Relaxed structures: R-3m RbLuO2(0001) on P63mc ZnO(0001)B

4 cells of RbLuO2(0001) on 4 of ZnO(0001)B, with [11-20] along [11-20]; the film is strained by −4.0% and −4.0% in the plane and +1.7% along its normal. The learned potential PET-MAD placed the film on the substrate, for up to three pairs of terminations. DFT then relaxed up to 6 Å on each side of the interface, with the rest of the substrate held and the rest of the film rigid, and the same atoms of each slab alone.

The interface (12 Lu, 60 O, 12 Rb and 36 Zn atoms), relaxed in r2SCAN+rVV10:
120
Lattice="6.4641 0 0 3.232 5.5981 0 0 0 57.6" pbc="T T F"
O 6.467 0.006 6.559
Zn 1.461 0.849 7.586
Zn 5.008 0.848 7.584
Zn 3.236 3.92 7.583
O 3.234 1.876 8.018
Zn 6.466 3.741 8.222
O 6.464 1.903 8.478
O 4.874 4.66 8.483
O 8.056 4.659 8.481
Zn 3.234 1.869 10.097
Zn 6.466 1.839 10.428
Zn 4.822 4.685 10.432
Zn 8.108 4.684 10.43
O 1.668 0.968 10.963
O 4.8 0.967 10.962
O 3.234 3.676 10.963
O 6.465 3.735 10.999
Zn 1.616 0.933 12.943
Zn 4.848 0.933 12.943
Zn 3.232 3.732 12.943
Zn 6.464 3.732 12.943
O 3.232 1.866 13.568
O 6.464 1.866 13.568
O 4.848 4.665 13.568
O 8.08 4.665 13.568
Zn 3.232 1.866 15.544
Zn 6.464 1.866 15.544
Zn 4.848 4.665 15.544
Zn 8.08 4.665 15.544
O 1.616 0.933 16.169
O 4.848 0.933 16.169
O 3.232 3.732 16.169
O 6.464 3.732 16.169
Zn 1.616 0.933 18.144
Zn 4.848 0.933 18.144
Zn 3.232 3.732 18.144
Zn 6.464 3.732 18.144
O 3.232 1.866 18.77
O 6.464 1.866 18.77
O 4.848 4.665 18.77
O 8.08 4.665 18.77
Zn 3.232 1.866 20.745
Zn 6.464 1.866 20.745
Zn 4.848 4.665 20.745
Zn 8.08 4.665 20.745
O 1.616 0.933 21.371
O 4.848 0.933 21.371
O 3.232 3.732 21.371
O 6.464 3.732 21.371
Zn 1.616 0.933 23.346
Zn 4.848 0.933 23.346
Zn 3.232 3.732 23.346
Zn 6.464 3.732 23.346
O 3.232 1.866 23.972
O 6.464 1.866 23.972
O 4.848 4.665 23.972
O 8.08 4.665 23.972
Zn 3.224 1.859 25.933
Zn 6.474 1.858 25.933
Zn 4.849 4.673 25.933
Zn 8.081 4.663 25.942
O 1.617 0.931 26.543
O 4.849 0.926 26.587
O 3.228 3.732 26.588
O 6.469 3.732 26.587
Zn 1.62 0.931 28.534
Zn 4.852 1.113 28.531
Zn 3.393 3.639 28.533
Zn 6.312 3.639 28.532
O 3.219 1.854 29.168
O 6.485 1.854 29.166
O 4.852 4.682 29.167
Rb 1.638 0.928 31.736
Rb 4.863 2.793 31.703
O 3.263 1.861 33.77
O 6.477 1.862 33.77
O 4.87 4.645 33.77
O 8.102 4.655 33.784
Lu 1.638 2.8 34.847
Lu 3.245 5.583 34.846
Lu 6.496 5.583 34.847
Lu 4.871 2.789 34.94
O 1.639 0.923 36.044
O 4.87 0.917 36.065
O 3.249 3.725 36.065
O 6.492 3.725 36.065
Rb 3.254 1.856 38.16
Rb 6.486 1.856 38.16
Rb 4.87 4.655 38.16
Rb 8.102 4.655 38.16
O 1.637 2.789 40.278
O 4.869 2.789 40.278
O 3.253 5.588 40.278
O 6.485 5.588 40.278
Lu 1.637 0.923 41.438
Lu 4.869 0.923 41.438
Lu 3.253 3.723 41.438
Lu 6.485 3.723 41.438
O 3.253 1.856 42.597
O 6.485 1.856 42.597
O 4.869 4.655 42.597
O 8.101 4.655 42.597
Rb 1.638 2.789 44.714
Rb 4.87 2.789 44.714
Rb 3.254 5.588 44.714
Rb 6.486 5.588 44.714
O 1.636 0.904 46.774
O 4.868 0.904 46.774
O 3.252 3.747 46.804
O 6.484 3.747 46.804
Lu 3.252 1.869 47.942
Lu 6.484 1.869 47.942
Lu 4.868 4.647 48.039
Lu 8.1 4.647 48.039
O 1.636 2.751 49.102
O 4.868 2.751 49.102
O 3.252 0.038 49.164
O 6.484 0.038 49.164
Rb 1.637 1.006 51.071
Rb 4.869 1.006 51.071

The strained slab of R-3m RbLuO2(0001) alone (12 Lu, 24 O and 12 Rb atoms), relaxed in r2SCAN+rVV10:
48
Lattice="6.4641 0 0 3.232 5.5981 0 0 0 33.6" pbc="T T F"
Rb 4.875 2.791 7.244
Rb 1.639 0.919 7.274
O 3.269 1.861 9.117
O 6.477 1.86 9.118
O 4.873 4.639 9.118
O 8.105 4.653 9.145
Lu 1.641 2.805 10.241
Lu 3.24 5.576 10.241
Lu 6.505 5.576 10.241
Lu 4.873 2.787 10.37
O 1.641 0.921 11.405
O 4.873 0.916 11.44
O 3.253 3.722 11.44
O 6.493 3.722 11.44
Rb 3.258 1.854 13.552
Rb 6.49 1.854 13.552
Rb 4.874 4.653 13.552
Rb 8.106 4.653 13.552
O 1.641 2.787 15.669
O 4.873 2.787 15.669
O 3.257 5.585 15.669
O 6.489 5.585 15.669
Lu 1.641 0.921 16.829
Lu 4.873 0.921 16.829
Lu 3.257 3.72 16.829
Lu 6.489 3.72 16.829
O 3.256 1.854 17.988
O 6.489 1.854 17.988
O 4.873 4.653 17.988
O 8.105 4.653 17.988
Rb 1.642 2.787 20.105
Rb 4.874 2.787 20.105
Rb 3.258 5.586 20.105
Rb 6.49 5.586 20.105
O 1.639 0.902 22.166
O 4.871 0.902 22.166
O 3.256 3.745 22.195
O 6.488 3.745 22.195
Lu 3.256 1.867 23.334
Lu 6.488 1.867 23.334
Lu 4.872 4.644 23.43
Lu 8.104 4.644 23.43
O 1.64 2.749 24.493
O 4.872 2.749 24.493
O 0.024 0.036 24.556
O 3.256 0.036 24.556
Rb 1.64 1.004 26.462
Rb 4.872 1.004 26.462

The interface (12 Lu, 60 O, 12 Rb and 36 Zn atoms), relaxed in r2SCAN+rVV10:
120
Lattice="6.4641 0 0 3.232 5.5981 0 0 0 56" pbc="T T F"
Zn 3.262 1.895 6.607
Zn 6.437 1.898 6.612
Zn 4.85 4.635 6.612
O 1.617 0.942 6.866
O 4.85 0.963 6.879
O 3.241 3.739 6.879
O 6.46 3.741 6.883
Zn 4.848 0.887 8.814
Zn 3.189 3.76 8.817
Zn 6.507 3.761 8.82
Zn 1.617 0.937 8.951
O 3.239 1.874 9.493
O 6.459 1.873 9.493
O 4.848 4.663 9.494
O 8.081 4.67 9.532
Zn 3.232 1.866 11.468
Zn 6.464 1.866 11.468
Zn 4.848 4.665 11.468
Zn 8.08 4.665 11.468
O 1.616 0.933 12.094
O 4.848 0.933 12.094
O 3.232 3.732 12.094
O 6.464 3.732 12.094
Zn 1.616 0.933 14.069
Zn 4.848 0.933 14.069
Zn 3.232 3.732 14.069
Zn 6.464 3.732 14.069
O 3.232 1.866 14.695
O 6.464 1.866 14.695
O 4.848 4.665 14.695
O 8.08 4.665 14.695
Zn 3.232 1.866 16.67
Zn 6.464 1.866 16.67
Zn 4.848 4.665 16.67
Zn 8.08 4.665 16.67
O 1.616 0.933 17.296
O 4.848 0.933 17.296
O 3.232 3.732 17.296
O 6.464 3.732 17.296
Zn 1.616 0.933 19.271
Zn 4.848 0.933 19.271
Zn 3.232 3.732 19.271
Zn 6.464 3.732 19.271
O 3.232 1.866 19.897
O 6.464 1.866 19.897
O 4.848 4.665 19.897
O 8.08 4.665 19.897
Zn 3.232 1.866 21.872
Zn 6.464 1.866 21.872
Zn 4.848 4.665 21.872
Zn 8.08 4.665 21.872
O 1.616 0.933 22.497
O 4.848 0.933 22.497
O 3.232 3.732 22.497
O 6.464 3.732 22.497
Zn 1.617 0.929 24.447
Zn 4.848 0.893 24.477
Zn 3.201 3.735 24.469
Zn 6.497 3.735 24.469
O 4.849 4.648 25.038
O 3.238 1.86 25.067
O 6.46 1.86 25.066
O 8.081 4.653 25.277
Zn 3.164 1.821 27.017
Zn 6.536 1.821 27.015
Zn 4.85 4.711 26.973
Zn 8.083 4.612 27.29
O 1.617 0.899 27.638
O 4.85 1.044 27.836
O 3.351 3.659 27.836
O 6.352 3.66 27.834
Zn 4.854 2.799 28.927
Rb 3.186 0.082 30.043
Rb 6.491 0.067 30.046
O 4.836 1.053 31.909
O 1.604 1.026 31.994
O 3.237 3.892 31.986
O 6.432 3.893 31.98
Lu 3.219 2.011 33.046
Lu 6.452 2.012 33.042
Lu 8.068 4.789 33.114
Lu 4.835 4.792 33.155
O 8.067 2.929 34.237
O 3.236 0.147 34.269
O 6.434 0.148 34.268
O 4.836 2.907 34.261
Rb 1.604 1.066 36.373
Rb 4.836 1.066 36.373
Rb 3.22 3.865 36.373
Rb 6.452 3.865 36.373
O 3.219 1.998 38.491
O 6.451 1.998 38.491
O 4.835 4.797 38.491
O 8.067 4.797 38.491
Lu 3.219 0.133 39.651
Lu 6.451 0.133 39.651
Lu 4.835 2.932 39.651
Lu 8.067 2.932 39.651
O 1.602 1.065 40.81
O 4.834 1.065 40.81
O 3.218 3.864 40.81
O 6.45 3.864 40.81
Rb 3.219 1.999 42.927
Rb 6.452 1.999 42.927
Rb 4.836 4.798 42.927
Rb 8.068 4.798 42.927
O 3.217 0.113 44.987
O 6.449 0.113 44.987
O 4.834 2.956 45.017
O 8.066 2.956 45.017
Lu 1.602 1.078 46.156
Lu 4.834 1.078 46.156
Lu 3.217 3.856 46.252
Lu 6.45 3.856 46.252
O 3.217 1.961 47.315
O 6.449 1.961 47.315
O 4.833 4.845 47.378
O 8.066 4.845 47.378
Rb 3.218 0.215 49.285
Rb 6.45 0.215 49.285
